Relaxed structures from a DFT study of an adlayer of NO on Si-terminated C49-TiSi2(021) (axes a < c < b)

They can include metastable forms and reference structures, such as a clean host or a free molecule. Learned potentials proposed many of the starting structures, and made any amorphous part.

A slab (NOSi60Ti30), relaxed in rev-vdW-DF2 with the first 50 atoms held:
92
Lattice="11.7086 0 0 -1.6479 11.592 0 0 0 25" pbc="T T F"
Si 1.822 2.099 6
Si 10.859 4.418 6
Si 8.188 6.736 6
Si 5.517 9.055 6
Si 2.845 11.373 6
Si 8.806 2.053 6.371
Si 6.135 4.371 6.371
Si 3.464 6.689 6.371
Si 0.793 9.008 6.371
Si 9.83 11.326 6.371
Ti 7.108 0.096 7.026
Ti 4.437 2.414 7.026
Ti 1.766 4.732 7.026
Ti -0.906 7.051 7.026
Ti 8.132 9.369 7.026
Ti 11.299 2.226 7.299
Ti 8.627 4.544 7.299
Ti 5.956 6.863 7.299
Ti 3.285 9.181 7.299
Ti 0.614 11.499 7.299
Si 9.6 0.269 7.954
Si 6.929 2.587 7.954
Si 4.258 4.906 7.954
Si 1.586 7.224 7.954
Si -1.085 9.543 7.954
Si 4.876 0.222 8.325
Si 2.205 2.541 8.325
Si -0.466 4.859 8.325
Si 8.571 7.177 8.325
Si 5.9 9.496 8.325
Si 0.732 0.844 9.162
Si 9.77 3.162 9.162
Si 7.098 5.481 9.162
Si 4.427 7.799 9.162
Si 1.756 10.117 9.162
Si 7.717 0.797 9.533
Si 5.045 3.115 9.533
Si 2.374 5.434 9.533
Si -0.297 7.752 9.533
Si 8.74 10.07 9.533
Ti 3.347 1.158 10.188
Ti 0.676 3.477 10.188
Ti 9.713 5.795 10.188
Ti 7.042 8.114 10.188
Ti 4.371 10.432 10.188
Ti 10.209 0.97 10.46
Ti 7.538 3.289 10.46
Ti 4.866 5.607 10.46
Ti 2.195 7.926 10.46
Ti -0.476 10.244 10.46
Si 3.2 3.644 11.121
Si 0.485 5.988 11.135
Si 6.854 10.6 11.122
Si 5.826 1.337 11.152
Si 9.547 8.275 11.151
Si 1.125 1.332 11.528
Si 10.145 3.595 11.473
Si 7.525 5.957 11.519
Si 4.853 8.291 11.518
Si 2.162 10.606 11.523
Si 6.048 4.269 12.32
Si 3.388 6.594 12.321
Si 0.699 8.909 12.327
Si 9.736 11.214 12.318
Si 8.702 1.924 12.371
Si 1.339 4.2 12.634
Si 3.907 1.842 12.823
Si 10.326 6.482 12.806
Si 7.621 8.749 12.795
Si 4.933 11.099 12.807
Ti 5.919 6.801 13.333
Ti 3.238 9.135 13.337
Ti 11.172 2.258 13.429
Ti 8.637 4.459 13.378
Ti 0.54 11.477 13.379
Ti 6.43 2.069 13.612
Ti 3.819 4.378 13.581
Ti 1.158 6.701 13.599
Ti 10.165 9.01 13.623
Ti 7.48 11.242 13.563
Si 5.804 9.369 14.338
Si 4.764 0.143 14.362
Si 1.984 2.606 14.444
Si 8.492 7.094 14.354
N 10.311 3.939 14.55
Si 6.249 4.462 14.638
Si 3.572 6.785 14.637
Si 0.884 9.11 14.64
Si 9.859 11.429 14.639
Si 8.741 1.832 14.765
Si 0.296 4.529 14.821
O 10.188 2.669 15.343

A slab (NOSi60Ti30), relaxed in rev-vdW-DF2 with the first 50 atoms held:
92
Lattice="11.7086 0 0 -1.6479 11.592 0 0 0 25" pbc="T T F"
Si 1.822 2.099 6
Si 10.859 4.418 6
Si 8.188 6.736 6
Si 5.517 9.055 6
Si 2.845 11.373 6
Si 8.806 2.053 6.371
Si 6.135 4.371 6.371
Si 3.464 6.689 6.371
Si 0.793 9.008 6.371
Si 9.83 11.326 6.371
Ti 7.108 0.096 7.026
Ti 4.437 2.414 7.026
Ti 1.766 4.732 7.026
Ti -0.906 7.051 7.026
Ti 8.132 9.369 7.026
Ti 11.299 2.226 7.299
Ti 8.627 4.544 7.299
Ti 5.956 6.863 7.299
Ti 3.285 9.181 7.299
Ti 0.614 11.499 7.299
Si 9.6 0.269 7.954
Si 6.929 2.587 7.954
Si 4.258 4.906 7.954
Si 1.586 7.224 7.954
Si -1.085 9.543 7.954
Si 4.876 0.222 8.325
Si 2.205 2.541 8.325
Si -0.466 4.859 8.325
Si 8.571 7.177 8.325
Si 5.9 9.496 8.325
Si 0.732 0.844 9.162
Si 9.77 3.162 9.162
Si 7.098 5.481 9.162
Si 4.427 7.799 9.162
Si 1.756 10.117 9.162
Si 7.717 0.797 9.533
Si 5.045 3.115 9.533
Si 2.374 5.434 9.533
Si -0.297 7.752 9.533
Si 8.74 10.07 9.533
Ti 3.347 1.158 10.188
Ti 0.676 3.477 10.188
Ti 9.713 5.795 10.188
Ti 7.042 8.114 10.188
Ti 4.371 10.432 10.188
Ti 10.209 0.97 10.46
Ti 7.538 3.289 10.46
Ti 4.866 5.607 10.46
Ti 2.195 7.926 10.46
Ti -0.476 10.244 10.46
Si 5.843 1.337 11.127
Si 3.173 3.652 11.13
Si 0.496 5.973 11.125
Si 9.535 8.304 11.144
Si 6.862 10.604 11.117
Si 1.134 1.324 11.519
Si 10.186 3.645 11.51
Si 7.518 5.966 11.509
Si 4.847 8.274 11.509
Si 2.173 10.6 11.517
Si 8.711 1.974 12.316
Si 6.054 4.276 12.327
Si 3.383 6.579 12.321
Si 0.739 8.869 12.324
Si 9.723 11.241 12.405
Si 3.934 1.833 12.792
Si 1.269 4.138 12.796
Si 10.3 6.474 12.809
Si 7.632 8.804 12.827
Si 4.909 11.1 12.786
Ti 8.591 4.513 13.332
Ti 5.924 6.818 13.335
Ti 3.26 9.132 13.333
Ti 11.269 2.211 13.362
Ti 0.562 11.469 13.351
Ti 6.46 2.05 13.599
Ti 3.799 4.369 13.607
Ti 1.139 6.659 13.591
Ti 7.37 11.366 13.564
Ti 10.255 9.02 13.652
Si 4.791 0.114 14.345
Si -0.524 4.785 14.34
Si 5.805 9.407 14.332
Si 2.133 2.455 14.352
Si 8.491 7.094 14.351
Si 8.869 2.19 14.641
Si 6.23 4.469 14.644
Si 3.585 6.769 14.636
Si 1.083 8.884 14.8
Si 9.464 11.589 14.823
N -0.01 10.279 14.87
O -1.353 10.185 15.466

A slab (NOSi60Ti30), relaxed in rev-vdW-DF2 with the first 50 atoms held:
92
Lattice="11.7086 0 0 -1.6479 11.592 0 0 0 25" pbc="T T F"
Si 1.822 2.099 6
Si 10.859 4.418 6
Si 8.188 6.736 6
Si 5.517 9.055 6
Si 2.845 11.373 6
Si 8.806 2.053 6.371
Si 6.135 4.371 6.371
Si 3.464 6.689 6.371
Si 0.793 9.008 6.371
Si 9.83 11.326 6.371
Ti 7.108 0.096 7.026
Ti 4.437 2.414 7.026
Ti 1.766 4.732 7.026
Ti -0.906 7.051 7.026
Ti 8.132 9.369 7.026
Ti 11.299 2.226 7.299
Ti 8.627 4.544 7.299
Ti 5.956 6.863 7.299
Ti 3.285 9.181 7.299
Ti 0.614 11.499 7.299
Si 9.6 0.269 7.954
Si 6.929 2.587 7.954
Si 4.258 4.906 7.954
Si 1.586 7.224 7.954
Si -1.085 9.543 7.954
Si 4.876 0.222 8.325
Si 2.205 2.541 8.325
Si -0.466 4.859 8.325
Si 8.571 7.177 8.325
Si 5.9 9.496 8.325
Si 0.732 0.844 9.162
Si 9.77 3.162 9.162
Si 7.098 5.481 9.162
Si 4.427 7.799 9.162
Si 1.756 10.117 9.162
Si 7.717 0.797 9.533
Si 5.045 3.115 9.533
Si 2.374 5.434 9.533
Si -0.297 7.752 9.533
Si 8.74 10.07 9.533
Ti 3.347 1.158 10.188
Ti 0.676 3.477 10.188
Ti 9.713 5.795 10.188
Ti 7.042 8.114 10.188
Ti 4.371 10.432 10.188
Ti 10.209 0.97 10.46
Ti 7.538 3.289 10.46
Ti 4.866 5.607 10.46
Ti 2.195 7.926 10.46
Ti -0.476 10.244 10.46
Si 0.495 5.981 11.128
Si 9.541 8.292 11.139
Si 6.86 10.606 11.143
Si 5.844 1.341 11.152
Si 3.174 3.675 11.209
Si 1.1 1.276 11.476
Si 10.164 3.633 11.479
Si 7.508 5.954 11.516
Si 4.819 8.237 11.507
Si 2.184 10.571 11.502
Si 8.655 1.946 12.332
Si 0.71 8.868 12.315
Si 9.705 11.202 12.333
Si 6.039 4.298 12.361
Si 3.391 6.46 12.371
Si 1.197 4.144 12.712
Si 3.903 1.75 12.751
Si 10.306 6.469 12.819
Si 7.627 8.793 12.819
Si 4.938 11.091 12.816
Ti 11.196 2.202 13.281
Ti 8.639 4.479 13.315
Ti 3.255 9.093 13.318
Ti 0.569 11.39 13.28
Ti 5.896 6.821 13.352
Ti 1.135 6.673 13.626
Ti 10.182 9.027 13.616
Ti 7.479 11.348 13.635
Ti 6.333 2.122 13.746
Ti 3.953 4.03 14.179
Si 4.744 0.013 14.346
Si 1.857 2.156 14.296
Si -0.515 4.761 14.367
Si 8.53 7.132 14.389
Si 5.816 9.409 14.361
Si 8.846 2.186 14.645
Si 0.906 9.084 14.633
Si 3.574 6.699 14.678
Si 9.937 11.477 14.656
Si 6.537 4.661 14.755
N 5.48 3.298 15.09
O 2.672 3.177 15.294

A slab (N5O5Si60Ti30), relaxed in rev-vdW-DF2 with the first 50 atoms held:
100
Lattice="11.7086 0 0 -1.6479 11.592 0 0 0 25" pbc="T T F"
Si 1.822 2.099 6
Si 10.859 4.418 6
Si 8.188 6.736 6
Si 5.517 9.055 6
Si 2.845 11.373 6
Si 8.806 2.053 6.371
Si 6.135 4.371 6.371
Si 3.464 6.689 6.371
Si 0.793 9.008 6.371
Si 9.83 11.326 6.371
Ti 7.108 0.096 7.026
Ti 4.437 2.414 7.026
Ti 1.766 4.732 7.026
Ti -0.906 7.051 7.026
Ti 8.132 9.369 7.026
Ti 11.299 2.226 7.299
Ti 8.627 4.544 7.299
Ti 5.956 6.863 7.299
Ti 3.285 9.181 7.299
Ti 0.614 11.499 7.299
Si 9.6 0.269 7.954
Si 6.929 2.587 7.954
Si 4.258 4.906 7.954
Si 1.586 7.224 7.954
Si -1.085 9.543 7.954
Si 4.876 0.222 8.325
Si 2.205 2.541 8.325
Si -0.466 4.859 8.325
Si 8.571 7.177 8.325
Si 5.9 9.496 8.325
Si 0.732 0.844 9.162
Si 9.77 3.162 9.162
Si 7.098 5.481 9.162
Si 4.427 7.799 9.162
Si 1.756 10.117 9.162
Si 7.717 0.797 9.533
Si 5.045 3.115 9.533
Si 2.374 5.434 9.533
Si -0.297 7.752 9.533
Si 8.74 10.07 9.533
Ti 3.347 1.158 10.188
Ti 0.676 3.477 10.188
Ti 9.713 5.795 10.188
Ti 7.042 8.114 10.188
Ti 4.371 10.432 10.188
Ti 10.209 0.97 10.46
Ti 7.538 3.289 10.46
Ti 4.866 5.607 10.46
Ti 2.195 7.926 10.46
Ti -0.476 10.244 10.46
Si 5.853 1.323 11.127
Si 3.174 3.663 11.136
Si 9.516 8.262 11.051
Si 6.859 10.612 11.13
Si 0.516 5.959 11.158
Si 1.115 1.327 11.488
Si 10.141 3.624 11.479
Si 7.485 5.932 11.469
Si 4.859 8.278 11.505
Si 2.169 10.602 11.497
Si 3.406 6.587 12.324
Si 8.709 1.942 12.377
Si 6.068 4.263 12.39
Si 0.774 8.943 12.414
Si 9.746 11.306 12.396
Si 3.97 1.863 12.674
Si 1.296 4.122 12.768
Si 10.376 6.509 12.788
Si 7.647 8.794 12.773
Si 4.978 11.093 12.754
Ti 10.218 9.075 13.28
Ti 8.555 4.562 13.436
Ti 5.958 6.806 13.364
Ti 3.289 9.177 13.39
Ti 0.566 11.563 13.438
Ti 11.16 2.311 13.464
Ti 6.449 1.975 13.586
Ti 3.797 4.381 13.59
Ti 1.199 6.745 13.6
Ti 7.537 11.276 13.586
Si 5.837 9.414 14.299
N 1.104 1.494 14.51
Si -0.208 4.992 14.549
N 10.158 3.871 14.561
N 7.532 6.345 14.64
Si 3.589 6.828 14.647
Si 8.834 7.497 14.594
N 2.209 10.531 14.562
Si 4.499 0.618 14.805
Si 8.682 1.845 14.807
Si 2.708 2.307 14.798
Si 6.125 4.2 14.779
Si 0.447 8.663 15.119
Si 9.634 10.879 15.069
O 1.038 0.245 15.337
O 7.612 5.033 15.334
O 10.136 2.663 15.417
N -1.288 9.22 15.394
O 1.403 9.964 15.686
O 9.446 8.161 16.03

A slab (N5O5Si60Ti30), relaxed in rev-vdW-DF2 with the first 50 atoms held:
100
Lattice="11.7086 0 0 -1.6479 11.592 0 0 0 25" pbc="T T F"
Si 1.822 2.099 6
Si 10.859 4.418 6
Si 8.188 6.736 6
Si 5.517 9.055 6
Si 2.845 11.373 6
Si 8.806 2.053 6.371
Si 6.135 4.371 6.371
Si 3.464 6.689 6.371
Si 0.793 9.008 6.371
Si 9.83 11.326 6.371
Ti 7.108 0.096 7.026
Ti 4.437 2.414 7.026
Ti 1.766 4.732 7.026
Ti -0.906 7.051 7.026
Ti 8.132 9.369 7.026
Ti 11.299 2.226 7.299
Ti 8.627 4.544 7.299
Ti 5.956 6.863 7.299
Ti 3.285 9.181 7.299
Ti 0.614 11.499 7.299
Si 9.6 0.269 7.954
Si 6.929 2.587 7.954
Si 4.258 4.906 7.954
Si 1.586 7.224 7.954
Si -1.085 9.543 7.954
Si 4.876 0.222 8.325
Si 2.205 2.541 8.325
Si -0.466 4.859 8.325
Si 8.571 7.177 8.325
Si 5.9 9.496 8.325
Si 0.732 0.844 9.162
Si 9.77 3.162 9.162
Si 7.098 5.481 9.162
Si 4.427 7.799 9.162
Si 1.756 10.117 9.162
Si 7.717 0.797 9.533
Si 5.045 3.115 9.533
Si 2.374 5.434 9.533
Si -0.297 7.752 9.533
Si 8.74 10.07 9.533
Ti 3.347 1.158 10.188
Ti 0.676 3.477 10.188
Ti 9.713 5.795 10.188
Ti 7.042 8.114 10.188
Ti 4.371 10.432 10.188
Ti 10.209 0.97 10.46
Ti 7.538 3.289 10.46
Ti 4.866 5.607 10.46
Ti 2.195 7.926 10.46
Ti -0.476 10.244 10.46
Si 5.844 1.323 11.102
Si 3.144 3.692 11.117
Si 9.5 8.265 11.101
Si 6.894 10.606 11.137
Si 0.491 5.949 11.178
Si 1.072 1.291 11.447
Si 10.167 3.637 11.516
Si 7.496 5.927 11.461
Si 4.779 8.328 11.544
Si 2.261 10.461 11.735
Si 8.721 1.881 12.297
Si 6.05 4.25 12.345
Si 3.366 6.644 12.326
Si 0.615 8.714 12.287
Si 9.731 11.229 12.448
Si 3.976 2 12.592
Si 5.042 11.153 12.613
Si 10.311 6.455 12.727
Si 7.575 8.8 12.709
Si 1.305 4.169 12.838
Ti 5.932 6.779 13.304
Ti 2.158 0.154 13.401
Ti 11.296 2.212 13.369
Ti 8.528 4.518 13.414
Ti 6.513 1.996 13.484
Ti 10.133 8.913 13.497
Ti 3.831 4.451 13.585
N 2.261 10.633 13.61
Ti 1.13 6.681 13.658
Ti 7.49 11.288 13.676
Si -0.555 4.786 14.302
N 7.595 6.104 14.409
Si 4.705 0.479 14.59
N 1.228 1.649 14.565
Si 8.895 2.112 14.623
Si 3.622 6.831 14.696
Si 2.931 2.283 14.806
Si 6.083 4.135 14.78
Si 8.365 7.632 14.79
N 4.689 8.309 14.885
Si 6.202 9.228 14.938
Ti 2.968 9.445 15.06
Si 9.743 10.947 15.165
O 1.175 0.32 15.285
O 7.551 4.946 15.356
Si 0.26 8.412 15.415
N -1.119 9.443 15.406
O 3.589 11.012 15.793
O 7.341 8.386 15.885
O 1.529 9.13 16.183

A slab (N7O7Si60Ti30), relaxed in rev-vdW-DF2 with the first 50 atoms held:
104
Lattice="11.7086 0 0 -1.6479 11.592 0 0 0 25" pbc="T T F"
Si 1.822 2.099 6
Si 10.859 4.418 6
Si 8.188 6.736 6
Si 5.517 9.055 6
Si 2.845 11.373 6
Si 8.806 2.053 6.371
Si 6.135 4.371 6.371
Si 3.464 6.689 6.371
Si 0.793 9.008 6.371
Si 9.83 11.326 6.371
Ti 7.108 0.096 7.026
Ti 4.437 2.414 7.026
Ti 1.766 4.732 7.026
Ti -0.906 7.051 7.026
Ti 8.132 9.369 7.026
Ti 11.299 2.226 7.299
Ti 8.627 4.544 7.299
Ti 5.956 6.863 7.299
Ti 3.285 9.181 7.299
Ti 0.614 11.499 7.299
Si 9.6 0.269 7.954
Si 6.929 2.587 7.954
Si 4.258 4.906 7.954
Si 1.586 7.224 7.954
Si -1.085 9.543 7.954
Si 4.876 0.222 8.325
Si 2.205 2.541 8.325
Si -0.466 4.859 8.325
Si 8.571 7.177 8.325
Si 5.9 9.496 8.325
Si 0.732 0.844 9.162
Si 9.77 3.162 9.162
Si 7.098 5.481 9.162
Si 4.427 7.799 9.162
Si 1.756 10.117 9.162
Si 7.717 0.797 9.533
Si 5.045 3.115 9.533
Si 2.374 5.434 9.533
Si -0.297 7.752 9.533
Si 8.74 10.07 9.533
Ti 3.347 1.158 10.188
Ti 0.676 3.477 10.188
Ti 9.713 5.795 10.188
Ti 7.042 8.114 10.188
Ti 4.371 10.432 10.188
Ti 10.209 0.97 10.46
Ti 7.538 3.289 10.46
Ti 4.866 5.607 10.46
Ti 2.195 7.926 10.46
Ti -0.476 10.244 10.46
Si 5.857 1.386 11.102
Si 0.482 5.956 11.142
Si 9.525 8.297 11.104
Si 6.856 10.637 11.148
Si 3.199 3.589 11.24
Si 1.123 1.307 11.459
Si 10.151 3.608 11.483
Si 7.496 5.931 11.506
Si 4.761 8.145 11.541
Si 2.152 10.553 11.484
Si 8.607 1.956 12.291
Si 0.664 8.934 12.347
Si 9.707 11.209 12.309
Si 6.128 4.222 12.392
Si 3.308 6.352 12.536
Si 3.993 1.662 12.734
Si 4.856 11.208 12.689
Si 10.161 6.457 12.8
Si 7.596 8.812 12.828
Si 1.288 4.13 12.892
Ti 11.226 2.162 13.225
Ti 0.499 11.425 13.207
Ti 3.186 9.036 13.35
Ti 8.602 4.405 13.406
Ti 5.975 6.731 13.486
Ti 0.9 6.813 13.579
Ti 10.129 9.022 13.562
Ti 7.534 11.511 13.589
Ti 4.051 3.941 13.871
N 2.729 7.202 14.132
Si 5.821 9.727 14.245
Si -0.585 4.789 14.328
Si 8.45 7.15 14.383
Si 2.136 2.193 14.519
Ti 6.239 1.682 14.609
N 8.149 2.906 14.779
N 10.513 1.046 14.873
N 4.51 8.84 14.867
N -0.779 10.459 15.002
Si 2.31 11.208 14.988
Si 0.421 0.527 15.133
Si 6.338 4.777 15.091
N 7.945 0.618 15.221
N 5.398 3.337 15.188
Si 3.771 6.236 15.181
O 5.004 7.46 15.31
Si 0.446 9.267 15.316
O 7.968 4.26 15.393
O 6.597 10.788 15.398
O 5.141 0.534 15.602
Si 9.189 1.771 15.842
O 1.359 1.627 15.972
O 1.762 10.012 16.049
O 9.457 2.228 17.282

A slab (N7O7Si60Ti30), relaxed in rev-vdW-DF2 with the first 50 atoms held:
104
Lattice="11.7086 0 0 -1.6479 11.592 0 0 0 25" pbc="T T F"
Si 1.822 2.099 6
Si 10.859 4.418 6
Si 8.188 6.736 6
Si 5.517 9.055 6
Si 2.845 11.373 6
Si 8.806 2.053 6.371
Si 6.135 4.371 6.371
Si 3.464 6.689 6.371
Si 0.793 9.008 6.371
Si 9.83 11.326 6.371
Ti 7.108 0.096 7.026
Ti 4.437 2.414 7.026
Ti 1.766 4.732 7.026
Ti -0.906 7.051 7.026
Ti 8.132 9.369 7.026
Ti 11.299 2.226 7.299
Ti 8.627 4.544 7.299
Ti 5.956 6.863 7.299
Ti 3.285 9.181 7.299
Ti 0.614 11.499 7.299
Si 9.6 0.269 7.954
Si 6.929 2.587 7.954
Si 4.258 4.906 7.954
Si 1.586 7.224 7.954
Si -1.085 9.543 7.954
Si 4.876 0.222 8.325
Si 2.205 2.541 8.325
Si -0.466 4.859 8.325
Si 8.571 7.177 8.325
Si 5.9 9.496 8.325
Si 0.732 0.844 9.162
Si 9.77 3.162 9.162
Si 7.098 5.481 9.162
Si 4.427 7.799 9.162
Si 1.756 10.117 9.162
Si 7.717 0.797 9.533
Si 5.045 3.115 9.533
Si 2.374 5.434 9.533
Si -0.297 7.752 9.533
Si 8.74 10.07 9.533
Ti 3.347 1.158 10.188
Ti 0.676 3.477 10.188
Ti 9.713 5.795 10.188
Ti 7.042 8.114 10.188
Ti 4.371 10.432 10.188
Ti 10.209 0.97 10.46
Ti 7.538 3.289 10.46
Ti 4.866 5.607 10.46
Ti 2.195 7.926 10.46
Ti -0.476 10.244 10.46
Si 3.156 3.67 11.141
Si 9.566 8.276 11.105
Si 6.89 10.588 11.107
Si 5.879 1.392 11.215
Si 0.482 5.953 11.157
Si 4.8 8.181 11.435
Si 1.148 1.361 11.482
Si 7.43 5.97 11.472
Si 2.128 10.545 11.481
Si 10.11 3.538 11.561
Si 9.73 11.177 12.169
Si 8.435 1.799 12.386
Si 6.006 4.268 12.363
Si 3.351 6.518 12.358
Si 0.747 8.85 12.425
Si 4.984 11.112 12.649
Si 3.871 1.891 12.723
Si 7.657 8.795 12.707
Si 10.273 6.493 12.822
Si 1.169 4.069 12.903
Ti 8.414 4.597 13.244
Ti 3.367 9.08 13.258
Ti 0.468 11.505 13.275
Ti 5.886 6.934 13.367
Ti 11.292 2.039 13.482
Ti 10.168 9.158 13.56
Ti 7.71 11.274 13.639
Ti 3.782 4.363 13.699
Ti 1.141 6.573 13.662
N 8.125 2.59 13.905
N 9.844 11.408 14.024
Si 4.756 0.108 14.266
Si 5.944 9.507 14.256
Si 2.121 2.332 14.369
Si 10.974 4.789 14.397
Si 8.477 7.176 14.353
Ti 6.195 2.787 14.592
N 4.788 8.383 14.702
Si 1.473 9.251 14.911
N -0.069 9.915 15.047
N 2.167 7.691 15.128
O 5.638 1.098 15.215
O 10.296 1.997 15.207
Si 9.175 3.197 15.181
O 2.742 10.316 15.206
O 6.786 10.545 15.182
N 4.932 4.008 15.267
Si 3.817 7.091 15.268
N 7.612 4.027 15.591
Si -1.027 11.242 15.595
Si 5.69 5.495 15.678
O 7.146 5.022 16.497
O 4.561 6.402 16.59
O 0.262 0.131 16.997

A slab (N7O7Si60Ti30), relaxed in rev-vdW-DF2 with the first 50 atoms held:
104
Lattice="11.7086 0 0 -1.6479 11.592 0 0 0 25" pbc="T T F"
Si 1.822 2.099 6
Si 10.859 4.418 6
Si 8.188 6.736 6
Si 5.517 9.055 6
Si 2.845 11.373 6
Si 8.806 2.053 6.371
Si 6.135 4.371 6.371
Si 3.464 6.689 6.371
Si 0.793 9.008 6.371
Si 9.83 11.326 6.371
Ti 7.108 0.096 7.026
Ti 4.437 2.414 7.026
Ti 1.766 4.732 7.026
Ti -0.906 7.051 7.026
Ti 8.132 9.369 7.026
Ti 11.299 2.226 7.299
Ti 8.627 4.544 7.299
Ti 5.956 6.863 7.299
Ti 3.285 9.181 7.299
Ti 0.614 11.499 7.299
Si 9.6 0.269 7.954
Si 6.929 2.587 7.954
Si 4.258 4.906 7.954
Si 1.586 7.224 7.954
Si -1.085 9.543 7.954
Si 4.876 0.222 8.325
Si 2.205 2.541 8.325
Si -0.466 4.859 8.325
Si 8.571 7.177 8.325
Si 5.9 9.496 8.325
Si 0.732 0.844 9.162
Si 9.77 3.162 9.162
Si 7.098 5.481 9.162
Si 4.427 7.799 9.162
Si 1.756 10.117 9.162
Si 7.717 0.797 9.533
Si 5.045 3.115 9.533
Si 2.374 5.434 9.533
Si -0.297 7.752 9.533
Si 8.74 10.07 9.533
Ti 3.347 1.158 10.188
Ti 0.676 3.477 10.188
Ti 9.713 5.795 10.188
Ti 7.042 8.114 10.188
Ti 4.371 10.432 10.188
Ti 10.209 0.97 10.46
Ti 7.538 3.289 10.46
Ti 4.866 5.607 10.46
Ti 2.195 7.926 10.46
Ti -0.476 10.244 10.46
Si 3.188 3.633 11.115
Si 0.515 5.955 11.136
Si 5.819 1.356 11.166
Si 9.619 8.278 11.215
Si 6.865 10.616 11.188
Si 10.062 3.631 11.42
Si 1.095 1.274 11.479
Si 7.499 5.959 11.469
Si 4.808 8.254 11.474
Si 2.116 10.479 11.457
Si 6.039 4.3 12.303
Si 8.63 1.91 12.417
Si 3.463 6.572 12.36
Si 0.47 8.786 12.401
Si 9.786 11.161 12.417
Si 1.235 4.107 12.61
Si 3.879 1.793 12.746
Si 4.875 11.13 12.738
Si 7.742 8.773 12.811
Si 10.429 6.511 12.867
Ti 11.099 2.345 13.213
Ti 8.606 4.543 13.304
Ti 5.961 6.857 13.325
Ti 0.635 11.368 13.255
Ti 3.184 9.165 13.407
Ti 3.797 4.229 13.637
Ti 1.376 6.491 13.616
Ti 6.33 2.232 13.723
Ti 7.489 11.264 13.875
Si 5.674 9.228 14.207
Si 1.881 2.365 14.347
Si 8.544 7.081 14.428
Si 4.866 0.269 14.483
N 10.057 3.631 14.542
Ti 9.918 9.391 14.545
N 1.926 8.092 14.711
Si -0.002 0.546 14.764
Si 8.814 2.316 14.846
Si 6.4 4.779 14.785
N 2.073 10.64 14.753
N 5.17 3.437 14.944
N 2.829 5.567 14.938
Si 0.879 9.447 14.945
Si 0.624 4.176 15.003
Si 4.1 6.797 14.954
O 1.642 0.815 15.188
N 6.392 10.683 15.206
N 9.122 10.833 15.323
O 3.213 8.222 15.438
O 1.531 5.544 15.627
O 10.8 4.316 15.672
O 5.434 9.94 15.819
O -0.404 9.159 15.866
O 5.759 4.131 16.215

A slab (N7O7Si60Ti30), relaxed in rev-vdW-DF2 with the first 50 atoms held:
104
Lattice="11.7086 0 0 -1.6479 11.592 0 0 0 25" pbc="T T F"
Si 1.822 2.099 6
Si 10.859 4.418 6
Si 8.188 6.736 6
Si 5.517 9.055 6
Si 2.845 11.373 6
Si 8.806 2.053 6.371
Si 6.135 4.371 6.371
Si 3.464 6.689 6.371
Si 0.793 9.008 6.371
Si 9.83 11.326 6.371
Ti 7.108 0.096 7.026
Ti 4.437 2.414 7.026
Ti 1.766 4.732 7.026
Ti -0.906 7.051 7.026
Ti 8.132 9.369 7.026
Ti 11.299 2.226 7.299
Ti 8.627 4.544 7.299
Ti 5.956 6.863 7.299
Ti 3.285 9.181 7.299
Ti 0.614 11.499 7.299
Si 9.6 0.269 7.954
Si 6.929 2.587 7.954
Si 4.258 4.906 7.954
Si 1.586 7.224 7.954
Si -1.085 9.543 7.954
Si 4.876 0.222 8.325
Si 2.205 2.541 8.325
Si -0.466 4.859 8.325
Si 8.571 7.177 8.325
Si 5.9 9.496 8.325
Si 0.732 0.844 9.162
Si 9.77 3.162 9.162
Si 7.098 5.481 9.162
Si 4.427 7.799 9.162
Si 1.756 10.117 9.162
Si 7.717 0.797 9.533
Si 5.045 3.115 9.533
Si 2.374 5.434 9.533
Si -0.297 7.752 9.533
Si 8.74 10.07 9.533
Ti 3.347 1.158 10.188
Ti 0.676 3.477 10.188
Ti 9.713 5.795 10.188
Ti 7.042 8.114 10.188
Ti 4.371 10.432 10.188
Ti 10.209 0.97 10.46
Ti 7.538 3.289 10.46
Ti 4.866 5.607 10.46
Ti 2.195 7.926 10.46
Ti -0.476 10.244 10.46
Si 3.196 3.651 11.108
Si 0.518 5.971 11.132
Si 5.842 1.332 11.163
Si 9.511 8.248 11.211
Si 6.842 10.607 11.17
Si 1.096 1.279 11.442
Si 10.178 3.576 11.417
Si 7.553 5.949 11.498
Si 4.82 8.275 11.462
Si 2.107 10.554 11.499
Si 8.641 1.935 12.318
Si 6.047 4.321 12.349
Si 3.448 6.583 12.319
Si 9.721 11.18 12.322
Si 0.649 8.865 12.522
Si 3.925 1.817 12.689
Si 1.278 4.089 12.654
Si 10.446 6.432 12.814
Si 7.588 8.808 12.807
Si 4.952 11.116 12.876
Ti 11.239 2.205 13.248
Ti 8.758 4.393 13.258
Ti 5.969 6.825 13.278
Ti 3.219 9.147 13.299
Ti 0.531 11.582 13.291
Ti 3.816 4.263 13.626
Ti 1.382 6.564 13.631
Ti 6.236 2.196 13.748
Ti 10.001 9.07 13.687
Ti 7.489 11.464 13.695
N 1.517 8.459 14.245
Si 4.688 0.107 14.328
Si 2.025 2.363 14.347
Si 8.513 6.973 14.26
N 10.248 3.473 14.562
Si 5.414 9 14.564
Si 10.043 11.564 14.716
N 7.623 3.518 14.773
Si 4.038 6.885 14.841
N 4.942 3.285 14.942
Si 6.491 4.808 14.937
Si 0.636 9.796 14.925
Si 8.918 2.329 14.97
Si 0.748 4.182 14.97
N 2.777 5.701 14.957
N 6.931 10.613 15.136
O 7.263 6.301 15.27
O 3.961 8.443 15.462
N 9.722 9.951 15.516
O 10.929 4.276 15.642
O 1.499 5.633 15.644
O -0.773 9.082 15.634
O 6.22 9.758 15.877
O 5.382 4.263 16.044
